Relaxed point defects in Fe3Al2Si3 (P-1)

Each is one defect in a periodic cell, named by the atoms that it adds and removes. Nearby atoms may have rearranged, and its site needn't be the most stable one. Unless it was free, the lattice is the bulk crystal's, which may come from another functional.

One interstitial Cu atom (Al20CuFe30Si30, charge +1), relaxed in r2SCAN:
81
Lattice="-7.0456 1.8907 -6.7594 -7.9404 -6.2 0.0763 -7.8177 4.2041 6.8513" pbc="T T T"
Al -9.411 -0.196 -6.466
Si -8.106 1.821 -5.978
Fe -5.894 1.591 -5.17
Fe -10.438 1.597 -5.141
Al -11.255 -0.868 -4.774
Si -13.74 -2.573 -4.216
Fe -11.446 -3.335 -3.866
Fe -16.006 -3.338 -3.84
Si -4.655 0.729 -3.568
Si -9.201 0.727 -3.543
Si -13.793 0.87 -3.372
Si -11.482 1.125 -3.108
Si -6.932 1.101 -3.114
Fe -17.203 -1.082 -2.688
Fe -12.65 -1.056 -2.707
Fe -8.083 -1.064 -2.716
Si -10.427 -1.946 -2.276
Si -11.548 4.254 -2.289
Si -14.956 -1.953 -2.216
Al -8.142 -3.613 -1.868
Al -9.215 2.686 -1.788
Al -12.586 -3.521 -1.715
Al -13.734 2.741 -1.702
Fe -14.835 0.203 -1.455
Fe -10.293 0.233 -1.514
Fe -5.723 0.208 -1.516
Si -12.599 0.005 -0.663
Si -3.486 0.064 -0.734
Si -8.153 0.163 -0.735
Si -17.148 -0.002 -0.629
Al -7.02 -1.901 -0.383
Fe -13.803 -1.927 -0.262
Fe -9.305 -1.886 -0.342
Fe -4.645 -1.886 -0.338
Al -11.293 2.06 -0.29
Fe -14.962 4.254 -0.277
Al -10.108 -4.12 -0.203
Al -5.541 -4.061 -0.151
Fe -18.355 -1.929 -0.24
Al -15.829 2.029 -0.228
Al -6.71 2.052 -0.235
Fe -7.817 -4.327 0.445
Fe -4.447 1.806 0.438
Al -16.077 -2.176 0.463
Al -11.531 -2.171 0.462
Fe -18.094 1.76 0.538
Fe -13.553 1.785 0.484
Fe -9.028 1.826 0.466
Al -12.684 4.001 0.468
Si -10.218 -0.13 0.85
Si -19.311 -0.166 0.916
Si -5.648 -0.166 0.864
Si -14.758 -0.147 0.879
Fe -7.979 -0.308 1.635
Cu -6.495 -2.439 1.675
Fe -17.096 -0.374 1.72
Fe -12.542 -0.351 1.684
Al -8.973 -2.729 1.899
Al -10.209 3.405 1.92
Al -13.595 -2.771 1.985
Al -14.782 3.37 1.959
Si -12.357 1.801 2.397
Si -7.865 1.83 2.434
Si -11.219 -4.332 2.47
Si -16.943 1.763 2.508
Fe -14.7 0.924 2.909
Fe -10.141 0.949 2.898
Fe -5.58 0.997 2.879
Si -15.85 -1.295 3.261
Si -11.32 -1.228 3.273
Si -9.048 -0.844 3.687
Si -18.133 -0.88 3.769
Si -13.589 -0.811 3.764
Fe -6.786 3.208 4.048
Fe -11.342 3.168 4.069
Si -13.53 2.288 4.416
Si -9.068 2.306 4.508
Al -11.293 0.695 5.05
Fe -12.335 -1.691 5.336
Fe -16.895 -1.732 5.359
Si -14.653 -1.893 6.166

One interstitial Cu atom (Al20CuFe30Si30, charge +3, atomic moments summing to 2.2 μB), loosely relaxed in r2SCAN:
81
Lattice="-7.0456 1.8907 -6.7594 -7.9404 -6.2 0.0763 -7.8177 4.2041 6.8513" pbc="T T T"
Al -9.467 -0.157 -6.448
Si -8.086 1.838 -5.988
Fe -5.86 1.618 -5.228
Al -11.52 -0.792 -4.854
Si -13.759 -2.388 -4.319
Fe -16.02 -3.291 -3.863
Fe -11.477 -3.238 -3.874
Si -9.271 0.73 -3.581
Si -13.809 0.698 -3.548
Si -4.713 0.948 -3.433
Si -11.537 1.134 -3.092
Si -7.01 1.124 -3.146
Fe -8.133 -1.02 -2.752
Fe -17.238 -1.09 -2.665
Fe -12.684 -1.027 -2.708
Si -11.456 4.201 -2.437
Si -10.412 -1.876 -2.276
Si -5.892 -1.891 -2.297
Si -14.963 -1.938 -2.248
Al -8.074 -3.429 -1.755
Al -9.234 2.646 -1.796
Al -12.596 -3.383 -1.693
Al -13.75 2.585 -1.741
Fe -14.852 0.225 -1.463
Fe -10.292 0.271 -1.506
Fe -5.765 0.266 -1.542
Si -3.558 0.083 -0.771
Si -12.617 0.037 -0.655
Si -8.074 0.065 -0.705
Si -17.157 0.029 -0.621
Si -12.787 4.841 -0.594
Fe -4.724 -1.862 -0.351
Al -10.166 -4.08 -0.261
Fe -13.827 -1.884 -0.276
Fe -9.281 -1.854 -0.312
Al -11.343 2.089 -0.26
Al -6.755 2.096 -0.303
Fe -14.923 4.282 -0.312
Al -5.564 -4.088 -0.176
Fe -18.477 -1.91 -0.197
Al -15.846 2.062 -0.241
Al -16.105 -2.133 0.371
Al -6.998 -2.102 0.414
Fe -9.035 1.836 0.449
Fe -4.484 1.846 0.413
Fe -7.939 -4.251 0.546
Al -11.543 -2.138 0.464
Fe -18.118 1.809 0.528
Fe -13.585 1.794 0.541
Si -10.242 -0.093 0.832
Si -5.672 -0.083 0.805
Si -14.804 -0.13 0.885
Si -19.29 -0.093 0.969
Al -12.405 3.736 1.438
Fe -8.012 -0.297 1.644
Fe -3.446 -0.286 1.591
Fe -12.579 -0.371 1.687
Fe -17.108 -0.347 1.732
Al -13.63 -2.75 1.948
Al -9.069 -2.693 1.941
Al -14.916 3.368 1.932
Al -9.96 3.391 2.022
Si -11.188 -4.341 2.38
Si -7.849 1.814 2.398
Si -17.004 1.815 2.505
Si -12.479 1.645 2.582
Fe -5.602 0.992 2.838
Fe -14.758 0.919 2.939
Fe -10.167 0.949 2.905
Si -11.298 -1.214 3.249
Si -15.87 -1.229 3.356
Si -18.166 -0.805 3.746
Si -9.027 -0.775 3.716
Si -13.591 -0.803 3.76
Fe -6.801 3.12 4
Fe -11.431 3.22 3.982
Si -9.116 2.29 4.502
Al -11.33 0.752 5.049
Fe -12.277 -1.692 5.304
Fe -9.144 4.432 5.284
Cu -14.842 -1.441 5.805

One interstitial Cu atom (Al20CuFe30Si30, charge -1), loosely relaxed in r2SCAN:
81
Lattice="-7.0456 1.8907 -6.7594 -7.9404 -6.2 0.0763 -7.8177 4.2041 6.8513" pbc="T T T"
Al -9.473 -0.199 -6.376
Si -8.078 1.806 -5.93
Si -12.695 -2.659 -5.78
Fe -5.784 1.526 -5.255
Fe -10.509 1.581 -5.138
Al -11.488 -0.713 -4.757
Cu -13.953 -2.436 -4.019
Fe -11.394 -3.298 -3.887
Fe -16.244 -3.314 -3.814
Si -4.694 0.724 -3.57
Si -13.784 0.617 -3.512
Si -9.232 0.767 -3.517
Si -6.939 1.26 -3.182
Si -11.527 1.136 -3.013
Fe -8.122 -1.027 -2.756
Fe -17.27 -1.054 -2.647
Fe -12.57 -0.977 -2.572
Si -5.844 -1.733 -2.397
Si -10.424 -1.887 -2.253
Si -11.591 4.217 -2.28
Si -15.049 -1.921 -2.17
Al -8.317 -3.459 -1.857
Al -12.658 -3.449 -1.793
Al -9.255 2.646 -1.755
Al -13.82 2.596 -1.748
Fe -10.254 0.242 -1.456
Fe -5.758 0.3 -1.529
Fe -14.866 0.228 -1.415
Si -8.045 0.013 -0.68
Si -3.522 0.048 -0.728
Si -17.207 -0.002 -0.622
Si -12.63 0.025 -0.615
Fe -4.715 -1.894 -0.366
Fe -9.26 -1.912 -0.28
Al -6.765 2.078 -0.344
Fe -15.012 4.208 -0.273
Fe -18.353 -1.979 -0.24
Fe -13.84 -1.909 -0.234
Al -11.282 2.009 -0.2
Al -10.133 -4.162 -0.13
Al -15.88 2.007 -0.143
Fe -7.782 -4.371 0.32
Al -11.545 -2.167 0.421
Al -6.954 -2.191 0.428
Fe -4.485 1.817 0.407
Al -12.719 3.942 0.38
Al -16.089 -2.19 0.501
Fe -13.586 1.774 0.525
Fe -9.006 1.789 0.486
Fe -18.265 1.758 0.566
Si -5.685 -0.116 0.809
Si -14.785 -0.153 0.924
Si -10.202 -0.156 0.868
Si -19.244 -0.363 0.96
Fe -17.094 -0.361 1.736
Fe -7.982 -0.352 1.672
Fe -12.539 -0.335 1.691
Al -13.642 -2.907 1.914
Al -10.205 3.362 1.942
Al -8.988 -2.841 1.973
Al -14.778 3.412 1.979
Si -7.864 1.793 2.44
Si -11.294 -4.337 2.478
Si -17.001 1.814 2.513
Si -12.41 1.805 2.475
Fe -10.147 0.938 2.911
Fe -5.619 0.946 2.877
Fe -14.696 0.897 3.007
Si -11.282 -1.179 3.291
Si -15.901 -1.258 3.357
Si -13.589 -1.035 3.56
Si -9.013 -0.838 3.709
Si -18.18 -0.891 3.783
Fe -6.794 3.17 4.016
Fe -11.344 3.191 4.065
Si -9.08 2.316 4.51
Al -11.184 0.749 5.078
Fe -12.371 -1.7 5.302
Fe -9 4.453 5.298
Al -13.679 0.331 5.573
Si -14.657 -1.968 6.146

One interstitial Cu atom (Al20CuFe30Si30, charge +2, atomic moments summing to 1 μB), loosely relaxed in r2SCAN:
81
Lattice="-7.0456 1.8907 -6.7594 -7.9404 -6.2 0.0763 -7.8177 4.2041 6.8513" pbc="T T T"
Al -9.462 -0.152 -6.452
Si -8.085 1.853 -6.004
Fe -5.871 1.615 -5.222
Al -11.524 -0.793 -4.862
Si -13.754 -2.391 -4.323
Fe -16.021 -3.296 -3.856
Fe -11.479 -3.24 -3.874
Si -9.268 0.731 -3.581
Si -13.804 0.703 -3.546
Si -4.717 0.948 -3.436
Si -11.533 1.128 -3.093
Si -7.01 1.12 -3.145
Fe -8.135 -1.024 -2.751
Fe -17.231 -1.093 -2.666
Fe -12.679 -1.025 -2.707
Si -11.468 4.222 -2.443
Si -10.411 -1.88 -2.274
Si -5.891 -1.894 -2.297
Si -14.958 -1.938 -2.249
Al -9.238 2.648 -1.795
Al -12.591 -3.385 -1.69
Al -8.067 -3.441 -1.74
Al -13.747 2.598 -1.743
Fe -19.307 0.197 -1.454
Fe -14.85 0.226 -1.463
Fe -10.289 0.27 -1.504
Fe -5.765 0.267 -1.54
Si -3.555 0.085 -0.772
Si -12.616 0.036 -0.653
Si -8.071 0.062 -0.702
Si -17.158 0.031 -0.623
Si -12.794 4.859 -0.596
Fe -4.72 -1.858 -0.354
Al -10.159 -4.088 -0.254
Fe -13.827 -1.886 -0.275
Fe -9.284 -1.851 -0.309
Al -11.343 2.091 -0.262
Al -6.753 2.094 -0.301
Fe -14.928 4.278 -0.314
Fe -18.478 -1.911 -0.197
Al -15.845 2.068 -0.245
Al -16.105 -2.134 0.373
Al -6.996 -2.106 0.414
Fe -9.031 1.836 0.45
Fe -4.484 1.847 0.416
Al -11.541 -2.14 0.47
Fe -18.118 1.813 0.527
Fe -13.583 1.792 0.538
Fe -7.94 -4.238 0.563
Si -10.24 -0.092 0.836
Si -5.67 -0.088 0.806
Si -14.802 -0.13 0.889
Si -19.297 -0.086 0.959
Al -12.41 3.739 1.432
Fe -8.01 -0.297 1.648
Fe -3.448 -0.289 1.594
Fe -12.578 -0.371 1.688
Fe -17.108 -0.349 1.727
Al -9.07 -2.69 1.943
Al -14.92 3.367 1.928
Al -13.627 -2.752 1.953
Al -9.962 3.388 2.02
Si -11.187 -4.345 2.383
Si -7.844 1.814 2.406
Si -17.007 1.811 2.505
Si -12.48 1.644 2.582
Fe -5.589 0.981 2.837
Fe -14.759 0.914 2.943
Fe -10.169 0.949 2.906
Si -11.3 -1.209 3.258
Si -15.877 -1.24 3.369
Si -18.173 -0.809 3.738
Si -9.027 -0.775 3.714
Si -13.592 -0.817 3.77
Fe -6.786 3.113 3.987
Fe -11.438 3.221 3.975
Si -9.101 2.312 4.491
Al -11.328 0.752 5.048
Fe -9.173 4.438 5.275
Cu -14.857 -1.445 5.8
Al -13.395 0.11 6.662
